Relaxed structures from a DFT study of the etch step (*Si)2(*SiH)SiH + HF(g) + H2O(g) → (*Si)2SiHF + *SiH2 + H2O(g) (HF breaking the Si-Si dimer bond, with H2O as the proton's relay) on Si(100)-(2×1), with one H on each dimer atom

They can include metastable forms and reference structures, such as a clean host or a free molecule. Learned potentials proposed many of the starting structures, and made any amorphous part.

A slab (FH27OSi56), relaxed in r2SCAN+rVV10 with the first 32 atoms held:
85
Lattice="10.8715 0 0 0 10.8715 0 0 0 27.5" pbc="T T F"
H 0.806 0.806 6.005
H 6.239 0.804 6
H 1.912 1.912 6.005
H 7.35 1.914 6
H 3.524 3.524 6.005
H 8.957 3.522 6
H 4.63 4.63 6.005
H 10.068 4.632 6
H 0.804 6.239 6
H 6.242 6.242 6.005
H 7.348 7.348 6.005
H 1.914 7.35 6
H 3.522 8.957 6
H 8.959 8.959 6.005
H 4.632 10.068 6
H 10.066 10.066 6.005
Si 0 0 6.928
Si 5.436 0 6.928
Si 2.718 2.718 6.928
Si 8.154 2.718 6.928
Si 0 5.436 6.928
Si 5.436 5.436 6.928
Si 2.718 8.154 6.928
Si 8.154 8.154 6.928
Si 4.077 1.359 8.287
Si 9.513 1.359 8.287
Si 1.359 4.077 8.287
Si 6.795 4.077 8.287
Si 4.077 6.795 8.287
Si 9.513 6.795 8.287
Si 1.359 9.513 8.287
Si 6.795 9.513 8.287
Si 8.128 0.023 9.643
Si 5.458 2.695 9.643
Si 10.851 2.741 9.644
Si 8.177 5.413 9.643
Si 2.695 5.456 9.643
Si 0.023 8.128 9.643
Si 5.412 8.181 9.642
Si 2.74 10.85 9.645
Si 1.363 1.361 10.922
Si 4.074 4.072 10.922
Si 6.795 6.797 10.912
Si 9.509 9.513 10.912
Si 6.792 1.358 11.085
Si 9.515 4.076 11.082
Si 1.359 6.792 11.082
Si 4.079 9.516 11.085
Si 10.867 0.001 12.225
Si 2.726 2.71 12.25
Si 5.436 5.44 12.224
Si 8.155 8.151 12.231
Si 5.43 0.006 12.492
Si 8.153 2.719 12.48
Si 0.005 5.429 12.487
Si 2.716 8.154 12.479
Si 9.595 1.289 13.721
Si 1.44 3.997 13.737
Si 6.714 4.156 13.71
Si 4.145 6.714 13.72
Si 9.44 6.867 13.723
Si 6.871 9.437 13.723
Si 1.281 9.594 13.711
Si 4.006 1.431 13.759
Si 7.652 5.933 14.938
Si 5.949 7.633 14.924
Si 10.375 8.656 14.937
Si 8.674 10.358 14.924
Si 2.203 0.495 14.956
Si 0.509 2.206 14.956
Si 4.941 3.234 14.957
Si 3.23 4.928 14.957
H 2.53 0.062 16.341
H 0.115 2.578 16.346
H 5.373 2.909 16.342
H 2.856 5.319 16.347
H 8.015 5.562 16.338
H 5.569 7.998 16.33
H 10.745 8.295 16.337
H 8.307 10.735 16.331
O 5.382 0.051 16.683
H 6.336 0.167 16.772
H 5.238 9.971 16.758
H 4.384 1.056 17.554
F 3.788 1.65 17.987

A slab (FH27OSi56), relaxed in r2SCAN+rVV10 with the first 32 atoms held:
85
Lattice="10.8715 0 0 0 10.8715 0 0 0 27.5" pbc="T T F"
H 0.806 0.806 6.005
H 6.239 0.804 6
H 1.912 1.912 6.005
H 7.35 1.914 6
H 3.524 3.524 6.005
H 8.957 3.522 6
H 4.63 4.63 6.005
H 10.068 4.632 6
H 0.804 6.239 6
H 6.242 6.242 6.005
H 7.348 7.348 6.005
H 1.914 7.35 6
H 3.522 8.957 6
H 8.959 8.959 6.005
H 4.632 10.068 6
H 10.066 10.066 6.005
Si 0 0 6.928
Si 5.436 0 6.928
Si 2.718 2.718 6.928
Si 8.154 2.718 6.928
Si 0 5.436 6.928
Si 5.436 5.436 6.928
Si 2.718 8.154 6.928
Si 8.154 8.154 6.928
Si 4.077 1.359 8.287
Si 9.513 1.359 8.287
Si 1.359 4.077 8.287
Si 6.795 4.077 8.287
Si 4.077 6.795 8.287
Si 9.513 6.795 8.287
Si 1.359 9.513 8.287
Si 6.795 9.513 8.287
Si 8.131 0.024 9.643
Si 5.46 2.696 9.644
Si 10.846 2.742 9.642
Si 8.175 5.413 9.644
Si 2.696 5.459 9.644
Si 0.025 8.131 9.644
Si 5.413 8.175 9.643
Si 2.742 10.846 9.642
Si 1.356 1.356 10.91
Si 4.081 4.081 10.919
Si 6.793 6.793 10.921
Si 9.513 9.513 10.916
Si 6.796 1.361 11.085
Si 9.509 4.077 11.084
Si 1.361 6.795 11.085
Si 4.077 9.509 11.084
Si 0.001 0 12.232
Si 2.716 2.715 12.219
Si 5.437 5.437 12.246
Si 8.154 8.154 12.23
Si 8.15 2.722 12.491
Si 10.867 5.439 12.479
Si 2.722 8.15 12.491
Si 5.44 10.867 12.48
Si 9.587 1.281 13.725
Si 4 1.434 13.707
Si 1.434 3.999 13.706
Si 6.724 4.162 13.744
Si 4.163 6.724 13.744
Si 9.429 6.868 13.723
Si 6.869 9.429 13.724
Si 1.281 9.587 13.725
Si 2.214 0.51 14.932
Si 0.511 2.213 14.932
Si 4.924 3.216 14.935
Si 3.218 4.922 14.932
Si 10.362 8.658 14.94
Si 8.658 10.361 14.94
Si 7.654 5.949 14.97
Si 5.951 7.652 14.971
H 2.597 0.146 16.332
H 0.147 2.597 16.331
H 5.295 2.781 16.316
H 2.78 5.297 16.312
H 8.079 5.572 16.346
H 5.574 8.074 16.348
H 10.741 8.282 16.335
H 8.282 10.74 16.335
F 5.469 5.446 17.346
H 4.88 4.874 17.837
H 2.989 4.057 18.135
H 4.063 2.984 18.299
O 3.837 3.884 18.56

A slab (FH27OSi56), relaxed in r2SCAN+rVV10 with the first 32 atoms held:
85
Lattice="10.8715 0 0 0 10.8715 0 0 0 27.5" pbc="T T F"
H 0.806 0.806 6.005
H 6.239 0.804 6
H 1.912 1.912 6.005
H 7.35 1.914 6
H 3.524 3.524 6.005
H 8.957 3.522 6
H 4.63 4.63 6.005
H 10.068 4.632 6
H 0.804 6.239 6
H 6.242 6.242 6.005
H 7.348 7.348 6.005
H 1.914 7.35 6
H 3.522 8.957 6
H 8.959 8.959 6.005
H 4.632 10.068 6
H 10.066 10.066 6.005
Si 0 0 6.928
Si 5.436 0 6.928
Si 2.718 2.718 6.928
Si 8.154 2.718 6.928
Si 0 5.436 6.928
Si 5.436 5.436 6.928
Si 2.718 8.154 6.928
Si 8.154 8.154 6.928
Si 4.077 1.359 8.287
Si 9.513 1.359 8.287
Si 1.359 4.077 8.287
Si 6.795 4.077 8.287
Si 4.077 6.795 8.287
Si 9.513 6.795 8.287
Si 1.359 9.513 8.287
Si 6.795 9.513 8.287
Si 8.131 0.025 9.644
Si 5.46 2.696 9.644
Si 10.845 2.742 9.642
Si 8.175 5.413 9.644
Si 2.696 5.46 9.644
Si 0.025 8.131 9.643
Si 5.413 8.175 9.644
Si 2.742 10.846 9.642
Si 1.356 1.356 10.91
Si 4.081 4.081 10.919
Si 6.793 6.793 10.921
Si 9.513 9.513 10.916
Si 6.796 1.361 11.085
Si 9.509 4.077 11.084
Si 1.361 6.796 11.085
Si 4.077 9.509 11.084
Si 0 0 12.232
Si 2.715 2.716 12.219
Si 5.437 5.437 12.247
Si 8.154 8.155 12.23
Si 8.15 2.722 12.492
Si 10.867 5.439 12.479
Si 2.722 8.15 12.491
Si 5.44 10.867 12.48
Si 9.587 1.281 13.726
Si 4 1.434 13.706
Si 1.434 4 13.707
Si 6.724 4.162 13.746
Si 4.162 6.724 13.744
Si 9.429 6.868 13.722
Si 6.869 9.429 13.723
Si 1.281 9.587 13.725
Si 2.213 0.511 14.932
Si 0.511 2.214 14.932
Si 4.92 3.218 14.934
Si 3.215 4.924 14.935
Si 10.362 8.657 14.939
Si 8.659 10.36 14.94
Si 7.653 5.951 14.971
Si 5.95 7.654 14.971
H 2.597 0.147 16.331
H 0.147 2.597 16.332
H 5.29 2.778 16.315
H 2.78 5.295 16.316
H 8.079 5.576 16.348
H 5.575 8.08 16.347
H 10.743 8.278 16.333
H 8.283 10.738 16.336
F 5.457 5.465 17.341
H 4.882 4.889 17.843
H 4.067 3.011 18.153
H 2.991 4.084 18.303
O 3.887 3.858 18.576

A slab (FH27OSi56), relaxed in r2SCAN+rVV10 with the first 32 atoms held:
85
Lattice="10.8715 0 0 0 10.8715 0 0 0 27.5" pbc="T T F"
H 0.806 0.806 6.005
H 6.239 0.804 6
H 1.912 1.912 6.005
H 7.35 1.914 6
H 3.524 3.524 6.005
H 8.957 3.522 6
H 4.63 4.63 6.005
H 10.068 4.632 6
H 0.804 6.239 6
H 6.242 6.242 6.005
H 7.348 7.348 6.005
H 1.914 7.35 6
H 3.522 8.957 6
H 8.959 8.959 6.005
H 4.632 10.068 6
H 10.066 10.066 6.005
Si 0 0 6.928
Si 5.436 0 6.928
Si 2.718 2.718 6.928
Si 8.154 2.718 6.928
Si 0 5.436 6.928
Si 5.436 5.436 6.928
Si 2.718 8.154 6.928
Si 8.154 8.154 6.928
Si 4.077 1.359 8.287
Si 9.513 1.359 8.287
Si 1.359 4.077 8.287
Si 6.795 4.077 8.287
Si 4.077 6.795 8.287
Si 9.513 6.795 8.287
Si 1.359 9.513 8.287
Si 6.795 9.513 8.287
Si 8.126 0.024 9.64
Si 5.457 2.696 9.645
Si 10.853 2.741 9.644
Si 8.179 5.412 9.644
Si 2.695 5.454 9.644
Si 0.023 8.128 9.644
Si 5.411 8.181 9.64
Si 2.74 10.85 9.645
Si 1.365 1.363 10.924
Si 4.073 4.071 10.924
Si 6.794 6.799 10.909
Si 9.508 9.513 10.909
Si 6.794 1.361 11.084
Si 9.52 4.078 11.084
Si 1.358 6.787 11.084
Si 4.075 9.513 11.084
Si 10.861 0.004 12.22
Si 5.432 5.446 12.22
Si 8.157 8.15 12.228
Si 2.726 2.709 12.258
Si 5.431 0.005 12.486
Si 8.158 2.721 12.478
Si 0.009 5.427 12.498
Si 2.714 8.149 12.477
Si 9.595 1.292 13.725
Si 6.718 4.164 13.697
Si 4.144 6.712 13.724
Si 9.437 6.87 13.727
Si 6.87 9.437 13.712
Si 1.271 9.589 13.696
Si 4.008 1.427 13.763
Si 1.445 3.99 13.753
Si 2.199 0.475 14.947
Si 4.959 3.237 14.947
Si 7.644 5.94 14.938
Si 5.941 7.646 14.927
Si 10.368 8.663 14.937
Si 8.662 10.365 14.926
Si 0.513 2.195 14.969
Si 3.24 4.923 14.968
H 5.454 2.913 16.313
H 8.009 5.557 16.334
H 5.561 8.04 16.323
H 10.751 8.298 16.333
H 8.269 10.744 16.323
H 2.524 10.853 16.313
H 0.121 2.561 16.36
H 2.874 5.317 16.359
H 6.066 0.453 16.929
H 4.981 10.24 16.973
O 5.193 0.255 17.283
H 4.012 1.429 17.438
F 3.339 2.094 17.504

A slab (FH25Si56), relaxed in r2SCAN+rVV10 with the first 32 atoms held:
82
Lattice="10.8715 0 0 0 10.8715 0 0 0 27.5" pbc="T T F"
H 0.806 0.806 6.005
H 6.239 0.804 6
H 1.912 1.912 6.005
H 7.35 1.914 6
H 3.524 3.524 6.005
H 8.957 3.522 6
H 4.63 4.63 6.005
H 10.068 4.632 6
H 0.804 6.239 6
H 6.242 6.242 6.005
H 7.348 7.348 6.005
H 1.914 7.35 6
H 3.522 8.957 6
H 8.959 8.959 6.005
H 4.632 10.068 6
H 10.066 10.066 6.005
Si 0 0 6.928
Si 5.436 0 6.928
Si 2.718 2.718 6.928
Si 8.154 2.718 6.928
Si 0 5.436 6.928
Si 5.436 5.436 6.928
Si 2.718 8.154 6.928
Si 8.154 8.154 6.928
Si 4.077 1.359 8.287
Si 9.513 1.359 8.287
Si 1.359 4.077 8.287
Si 6.795 4.077 8.287
Si 4.077 6.795 8.287
Si 9.513 6.795 8.287
Si 1.359 9.513 8.287
Si 6.795 9.513 8.287
Si 8.13 0.023 9.641
Si 5.461 2.692 9.645
Si 10.868 2.734 9.644
Si 8.159 5.42 9.644
Si 2.693 5.461 9.645
Si 0.022 8.132 9.642
Si 5.42 8.158 9.644
Si 2.734 10.867 9.644
Si 4.077 4.076 10.915
Si 9.512 9.513 10.916
Si 1.386 1.385 10.962
Si 9.514 4.077 11.041
Si 6.768 6.768 10.962
Si 4.076 9.512 11.041
Si 6.798 1.356 11.084
Si 1.356 6.797 11.084
Si 0.003 0.005 12.232
Si 8.149 8.151 12.232
Si 2.763 2.756 12.299
Si 5.397 5.39 12.298
Si 8.184 2.728 12.451
Si 10.842 5.431 12.453
Si 2.723 8.184 12.453
Si 5.426 10.842 12.452
Si 9.591 1.288 13.717
Si 4.034 1.394 13.734
Si 1.393 4.021 13.73
Si 6.76 4.12 13.732
Si 4.132 6.76 13.73
Si 9.432 6.872 13.72
Si 6.865 9.434 13.718
Si 1.282 9.594 13.72
Si 2.214 0.503 14.948
Si 7.65 5.939 14.947
Si 10.357 8.668 14.932
Si 8.657 10.369 14.93
Si 0.503 2.207 14.955
Si 2.556 5.598 15.027
Si 5.946 7.649 14.954
Si 5.524 2.632 15.063
H 1.551 6.603 15.481
H 6.495 1.66 15.646
H 4.843 3.315 16.191
H 2.576 0.121 16.344
H 0.12 2.574 16.349
H 8.031 5.576 16.344
H 5.579 8.032 16.349
H 10.718 8.306 16.333
H 8.291 10.735 16.329
F 3.172 4.981 16.379
